Relaxed structures from a DFT study of SiHCl3 adsorbed on bare RuAl(110)

They can include metastable forms and reference structures, such as a clean host or a free molecule. Learned potentials proposed many of the starting structures, and made any amorphous part.

A slab (Al32Cl3HRu32Si), relaxed in r2SCAN+rVV10 with the first 32 atoms held:
69
Lattice="11.9071 0 0 -5.9535 8.4196 0 0 0 27" pbc="T T F"
Al 1.488 0 5
Al 4.465 0 5
Al 7.442 0 5
Al 10.419 0 5
Ru 0 2.105 5
Ru 2.977 2.105 5
Ru 5.954 2.105 5
Ru 8.93 2.105 5
Al -1.488 4.21 5
Al 1.488 4.21 5
Al 4.465 4.21 5
Al 7.442 4.21 5
Ru -2.977 6.315 5
Ru 0 6.315 5
Ru 2.977 6.315 5
Ru 5.954 6.315 5
Ru 0 0 7.105
Ru 2.977 0 7.105
Ru 5.954 0 7.105
Ru 8.93 0 7.105
Al -1.488 2.105 7.105
Al 1.488 2.105 7.105
Al 4.465 2.105 7.105
Al 7.442 2.105 7.105
Ru -2.977 4.21 7.105
Ru 0 4.21 7.105
Ru 2.977 4.21 7.105
Ru 5.954 4.21 7.105
Al -4.465 6.315 7.105
Al -1.488 6.315 7.105
Al 1.488 6.315 7.105
Al 4.465 6.315 7.105
Al 1.49 0.004 9.187
Al 10.42 0.003 9.175
Ru 0 2.107 9.191
Ru 2.981 2.115 9.203
Ru 5.951 2.121 9.2
Ru 8.931 2.107 9.186
Al -1.498 4.207 9.197
Al 1.48 4.208 9.184
Al 4.481 4.213 9.221
Al 7.456 4.211 9.227
Ru -2.974 6.31 9.187
Ru -0.002 6.308 9.191
Ru 2.978 6.308 9.202
Ru 5.952 6.302 9.198
Al -1.486 8.416 9.176
Al 1.481 8.416 9.185
Al 7.433 2.037 11.246
Al -4.466 6.384 11.243
Ru 8.944 0.005 11.262
Ru 11.884 0.02 11.272
Al -1.509 2.136 11.289
Al 1.494 2.095 11.298
Al 4.473 2.119 11.272
Ru -0.017 4.203 11.259
Al -1.504 6.273 11.289
Al 1.48 6.322 11.298
Al 4.473 6.311 11.268
Ru -2.952 8.413 11.27
Ru -0.029 8.402 11.275
Ru 2.93 4.216 11.421
Ru 8.867 4.206 11.388
Ru 5.983 4.218 11.543
H 2.376 4.229 12.967
Si 4.317 4.219 13.26
Cl 7.566 4.185 13.386
Cl 4.377 2.609 14.586
Cl 4.384 5.83 14.584

A slab (Al32Cl3HRu32Si), relaxed in rev-vdW-DF2 with the first 32 atoms held:
69
Lattice="11.9714 0 0 -5.9857 8.465 0 0 0 27.1458" pbc="T T F"
Al 1.496 0 5.027
Al 4.489 0 5.027
Al 7.482 0 5.027
Al 10.475 0 5.027
Ru 0 2.116 5.027
Ru 2.993 2.116 5.027
Ru 5.986 2.116 5.027
Ru 8.978 2.116 5.027
Al -1.496 4.233 5.027
Al 1.496 4.233 5.027
Al 4.489 4.233 5.027
Al 7.482 4.233 5.027
Ru -2.993 6.349 5.027
Ru 0 6.349 5.027
Ru 2.993 6.349 5.027
Ru 5.986 6.349 5.027
Ru 0 0 7.143
Ru 2.993 0 7.143
Ru 5.986 0 7.143
Ru 8.978 0 7.143
Al -1.496 2.116 7.143
Al 1.496 2.116 7.143
Al 4.489 2.116 7.143
Al 7.482 2.116 7.143
Ru -2.993 4.233 7.143
Ru 0 4.233 7.143
Ru 2.993 4.233 7.143
Ru 5.986 4.233 7.143
Al -4.489 6.349 7.143
Al -1.496 6.349 7.143
Al 1.496 6.349 7.143
Al 4.489 6.349 7.143
Al 1.496 -0.001 9.224
Ru 0.004 2.112 9.236
Ru 2.989 2.111 9.237
Ru 5.983 2.105 9.241
Ru 8.981 2.106 9.241
Al -1.497 4.232 9.229
Al 1.496 4.237 9.225
Al 4.49 4.232 9.229
Al 7.483 4.228 9.226
Ru -2.997 6.352 9.236
Ru -0.004 6.359 9.239
Ru 2.998 6.359 9.239
Ru 5.989 6.353 9.237
Al 7.482 0 9.295
Al 10.464 0 9.251
Al -1.485 8.464 9.252
Ru 0.022 0.003 11.316
Ru 2.97 0.004 11.316
Al -1.489 2.131 11.347
Al 7.483 2.104 11.336
Ru 0.004 4.234 11.322
Ru 2.986 4.233 11.318
Ru 5.997 4.231 11.32
Ru 8.971 4.232 11.324
Al -1.51 6.336 11.348
Al 1.496 6.353 11.318
Al 1.496 2.127 11.375
Al 4.482 2.133 11.351
Al 4.503 6.332 11.352
Al 7.482 6.345 11.372
Ru -0.037 8.46 11.436
Ru 3.031 8.459 11.435
Cl 5.792 0.106 14.021
Cl 9.174 0.102 14.022
H 1.495 6.194 14.148
Si 1.496 7.572 14.686
Cl 1.495 7.617 16.729

A slab (Al32Cl3HRu32Si), relaxed in vdW-DF2 with the first 32 atoms held:
69
Lattice="12.2309 0 0 -6.1155 8.6486 0 0 0 27.7344" pbc="T T F"
Al 1.528 0 5.136
Al 4.586 0 5.136
Al 7.644 0 5.136
Al 10.702 0 5.136
Ru 0 2.162 5.136
Ru 3.058 2.162 5.136
Ru 6.116 2.162 5.136
Ru 9.173 2.162 5.136
Al -1.529 4.324 5.136
Al 1.529 4.324 5.136
Al 4.586 4.324 5.136
Al 7.644 4.324 5.136
Ru -3.058 6.487 5.136
Ru 0 6.487 5.136
Ru 3.058 6.487 5.136
Ru 6.116 6.487 5.136
Ru 0 0 7.298
Ru 3.058 0 7.298
Ru 6.116 0 7.298
Ru 9.173 0 7.298
Al -1.528 2.162 7.298
Al 1.529 2.162 7.298
Al 4.586 2.162 7.298
Al 7.644 2.162 7.298
Ru -3.058 4.324 7.298
Ru 0 4.324 7.298
Ru 3.058 4.324 7.298
Ru 6.116 4.324 7.298
Al -4.586 6.487 7.298
Al -1.528 6.487 7.298
Al 1.529 6.487 7.298
Al 4.586 6.487 7.298
Al 1.529 0 9.427
Al 4.594 -0.001 9.442
Al 10.695 0.001 9.442
Ru 0.002 2.16 9.436
Ru 3.056 2.159 9.436
Ru 6.114 2.157 9.438
Ru 9.174 2.158 9.437
Al -1.529 4.324 9.43
Al 1.529 4.326 9.429
Al 4.587 4.324 9.43
Al 7.644 4.323 9.429
Ru -3.059 6.488 9.436
Ru -0.003 6.491 9.435
Ru 3.061 6.491 9.435
Ru 6.117 6.489 9.436
Al 7.644 0 9.461
Ru 0.01 0.002 11.573
Ru 3.047 0.001 11.573
Al -1.525 2.169 11.599
Al 1.529 2.168 11.616
Al 4.583 2.169 11.601
Al 7.644 2.161 11.591
Ru 0 4.323 11.578
Ru 3.057 4.323 11.576
Ru 6.119 4.324 11.576
Ru 9.171 4.324 11.578
Al -1.536 6.479 11.6
Al 1.529 6.481 11.573
Al 4.594 6.478 11.602
Al 7.644 6.483 11.614
Ru -0.014 8.645 11.623
Ru 3.073 8.645 11.622
Cl 5.951 0.085 14.833
Cl 9.339 0.09 14.833
H 1.533 6.377 14.978
Si 1.531 7.741 15.508
Cl 1.531 7.714 17.568

A slab (Al32Cl3HRu32Si), relaxed in rev-vdW-DF2 with the first 32 atoms held:
69
Lattice="11.9714 0 0 -5.9857 8.465 0 0 0 27.1458" pbc="T T F"
Al 1.496 0 5.027
Al 4.489 0 5.027
Al 7.482 0 5.027
Al 10.475 0 5.027
Ru 0 2.116 5.027
Ru 2.993 2.116 5.027
Ru 5.986 2.116 5.027
Ru 8.978 2.116 5.027
Al -1.496 4.233 5.027
Al 1.496 4.233 5.027
Al 4.489 4.233 5.027
Al 7.482 4.233 5.027
Ru -2.993 6.349 5.027
Ru 0 6.349 5.027
Ru 2.993 6.349 5.027
Ru 5.986 6.349 5.027
Ru 0 0 7.143
Ru 2.993 0 7.143
Ru 5.986 0 7.143
Ru 8.978 0 7.143
Al -1.496 2.116 7.143
Al 1.496 2.116 7.143
Al 4.489 2.116 7.143
Al 7.482 2.116 7.143
Ru -2.993 4.233 7.143
Ru 0 4.233 7.143
Ru 2.993 4.233 7.143
Ru 5.986 4.233 7.143
Al -4.489 6.349 7.143
Al -1.496 6.349 7.143
Al 1.496 6.349 7.143
Al 4.489 6.349 7.143
Al 10.476 0.004 9.211
Ru -0.002 2.113 9.24
Ru 8.974 2.123 9.244
Al -1.495 4.235 9.24
Al 1.476 4.228 9.224
Ru -2.99 6.345 9.237
Ru 0.002 6.347 9.236
Ru 2.993 6.342 9.241
Ru 5.98 6.338 9.245
Al -4.49 8.464 9.23
Al -1.494 8.46 9.215
Al 1.496 8.461 9.23
Ru 2.998 2.119 9.252
Ru 5.993 2.123 9.258
Al 4.507 4.23 9.278
Al 7.486 4.242 9.255
Ru 9.014 0 11.305
Ru 11.932 0.034 11.312
Al -4.504 6.427 11.339
Al 4.5 6.352 11.336
Ru -0.03 8.44 11.315
Ru -2.958 8.457 11.309
Al 7.481 2.022 11.368
Al 1.502 2.079 11.376
Al 4.501 2.116 11.355
Al -1.508 2.17 11.372
Ru 0.031 4.232 11.368
Ru 2.964 4.237 11.434
Ru -3.027 4.28 11.362
Al -1.498 6.305 11.37
Al 1.503 6.388 11.353
Ru 6.011 4.268 11.554
H 1.534 4.465 12.438
Cl 7.625 3.539 13.303
Si 4.351 4.272 13.291
Cl 4.38 2.633 14.619
Cl 4.391 5.885 14.646

A slab (Al32Cl3HRu32Si), relaxed in vdW-DF2 with the first 32 atoms held:
69
Lattice="12.2309 0 0 -6.1155 8.6486 0 0 0 27.7344" pbc="T T F"
Al 1.528 0 5.136
Al 4.586 0 5.136
Al 7.644 0 5.136
Al 10.702 0 5.136
Ru 0 2.162 5.136
Ru 3.058 2.162 5.136
Ru 6.116 2.162 5.136
Ru 9.173 2.162 5.136
Al -1.529 4.324 5.136
Al 1.529 4.324 5.136
Al 4.586 4.324 5.136
Al 7.644 4.324 5.136
Ru -3.058 6.487 5.136
Ru 0 6.487 5.136
Ru 3.058 6.487 5.136
Ru 6.116 6.487 5.136
Ru 0 0 7.298
Ru 3.058 0 7.298
Ru 6.116 0 7.298
Ru 9.173 0 7.298
Al -1.528 2.162 7.298
Al 1.529 2.162 7.298
Al 4.586 2.162 7.298
Al 7.644 2.162 7.298
Ru -3.058 4.324 7.298
Ru 0 4.324 7.298
Ru 3.058 4.324 7.298
Ru 6.116 4.324 7.298
Al -4.586 6.487 7.298
Al -1.528 6.487 7.298
Al 1.529 6.487 7.298
Al 4.586 6.487 7.298
Al 1.529 0.001 9.432
Al 10.705 0.005 9.404
Ru 0 2.163 9.43
Ru 3.062 2.175 9.446
Ru 9.165 2.17 9.447
Al -1.531 4.33 9.448
Al 1.507 4.319 9.422
Ru -3.056 6.486 9.433
Ru 0.003 6.483 9.433
Ru 3.054 6.473 9.437
Ru 6.113 6.471 9.441
Al -1.529 8.647 9.41
Al 1.529 8.644 9.429
Ru 6.13 2.178 9.464
Al 4.604 4.324 9.5
Al 7.651 4.336 9.45
Al 4.603 6.489 11.542
Ru 3.112 8.641 11.548
Ru 12.186 0.041 11.558
Al 7.645 2.022 11.62
Al 1.537 2.116 11.615
Al -1.532 2.237 11.597
Al 4.593 2.163 11.564
Ru 0.051 4.316 11.617
Ru 9.12 4.392 11.593
Al -1.532 6.425 11.612
Al -4.608 6.575 11.584
Al 1.536 6.55 11.589
Ru -3.02 8.64 11.558
Ru -0.045 8.614 11.559
Ru 3.023 4.331 11.732
Ru 6.122 4.377 11.84
H 1.564 4.797 12.673
Cl 7.812 3.401 13.626
Si 4.44 4.413 13.626
Cl 4.427 2.783 15.009
Cl 4.499 6.075 14.973
